Relaxed structures: La2NiGa6

Films of La2NiGa6 with (110) faces were cut to different thicknesses. Each has the bulk's composition, and bare surfaces. Indices refer to the conventional cell of the ordered crystal (Fm-3m). The in-plane lattice was held at the bulk's, and all atoms relaxed.

The (110) surface of La2NiGa6 (Fm-3m), 6.2 Å film, relaxed in r2SCAN:
18
Lattice="6.3027 0 0 0 8.9133 0 0 0 18.8746" pbc="T T F"
Ga 1.837 0 6.594
Ga 4.466 0 6.594
Ga 3.151 2.103 7.668
Ga 3.151 6.81 7.668
La 0 2.217 7.866
La 0 6.696 7.866
Ni 3.151 4.457 8.347
Ga 1.89 0 9.189
Ga 4.413 0 9.189
Ga 1.262 4.457 9.686
Ga 5.041 4.457 9.686
Ni 0 0 10.527
La 3.151 2.24 11.009
La 3.151 6.674 11.009
Ga 0 2.354 11.207
Ga 0 6.56 11.207
Ga 1.315 4.457 12.281
Ga 4.988 4.457 12.281

The (110) surface of La2NiGa6 (Fm-3m), 6.2 Å film, relaxed in PBEsol:
18
Lattice="6.2395 0 0 0 8.8239 0 0 0 18.8746" pbc="T T F"
Ga 1.767 0 6.588
Ga 4.473 0 6.588
Ga 3.12 2.081 7.672
Ga 3.12 6.743 7.672
La 0 2.222 7.9
La 0 6.602 7.9
Ni 3.12 4.412 8.296
Ga 1.845 0 9.181
Ga 4.395 0 9.181
Ga 1.275 4.412 9.693
Ga 4.964 4.412 9.693
Ni 0 0 10.579
La 3.12 2.19 10.975
La 3.12 6.634 10.975
Ga 0 2.331 11.203
Ga 0 6.493 11.203
Ga 1.353 4.412 12.286
Ga 4.886 4.412 12.286

The (110) surface of La2NiGa6 (Fm-3m), 12.5 Å film, relaxed in r2SCAN:
36
Lattice="6.3027 0 0 0 8.9133 0 0 0 25.1141" pbc="T T F"
Ga 1.8 0 6.602
Ga 4.503 0 6.602
Ga 3.151 2.108 7.597
Ga 3.151 6.806 7.597
La 0 2.257 7.8
La 0 6.657 7.8
Ni 3.151 4.457 8.234
Ga 1.797 0 9.218
Ga 4.506 0 9.218
Ga 1.309 4.457 9.634
Ga 4.994 4.457 9.634
La 3.151 2.25 10.946
La 3.151 6.664 10.946
Ni 0 0 11.046
Ga 0 2.466 10.979
Ga 0 6.447 10.979
Ga 1.362 4.457 12.371
Ga 4.94 4.457 12.371
Ga 1.789 0 12.744
Ga 4.514 0 12.744
Ga 3.151 1.99 14.135
Ni 3.151 4.457 14.069
Ga 3.151 6.923 14.135
La 0 2.207 14.168
La 0 6.706 14.168
Ga 1.842 0 15.48
Ga 4.46 0 15.48
Ga 1.354 4.457 15.896
Ga 4.949 4.457 15.896
Ni 0 0 16.88
La 3.151 2.2 17.314
La 3.151 6.713 17.314
Ga 0 2.349 17.517
Ga 0 6.564 17.517
Ga 1.352 4.457 18.512
Ga 4.951 4.457 18.512

The (110) surface of La2NiGa6 (Fm-3m), 12.5 Å film, relaxed in PBEsol:
36
Lattice="6.2395 0 0 0 8.8239 0 0 0 25.1141" pbc="T T F"
Ga 1.747 0 6.629
Ga 4.493 0 6.629
Ga 3.12 2.079 7.659
Ga 3.12 6.745 7.659
La 0 2.253 7.857
La 0 6.571 7.857
Ni 3.12 4.412 8.245
Ga 1.762 0 9.251
Ga 4.478 0 9.251
Ga 1.307 4.412 9.669
Ga 4.932 4.412 9.669
Ni 0 0 11.027
La 3.12 2.224 10.956
Ga 0 2.429 11.004
Ga 0 6.395 11.004
La 3.12 6.6 10.956
Ga 1.367 4.412 12.394
Ga 4.872 4.412 12.394
Ga 1.752 0 12.72
Ga 4.487 0 12.72
Ga 3.12 1.983 14.11
Ni 3.12 4.412 14.087
Ga 3.12 6.841 14.11
La 0 2.188 14.158
La 0 6.636 14.158
Ga 1.812 0 15.445
Ga 4.427 0 15.445
Ga 1.358 4.412 15.864
Ga 4.881 4.412 15.864
Ni 0 0 16.869
La 3.12 2.159 17.257
La 3.12 6.665 17.257
Ga 0 2.333 17.455
Ga 0 6.491 17.455
Ga 1.373 4.412 18.485
Ga 4.867 4.412 18.485
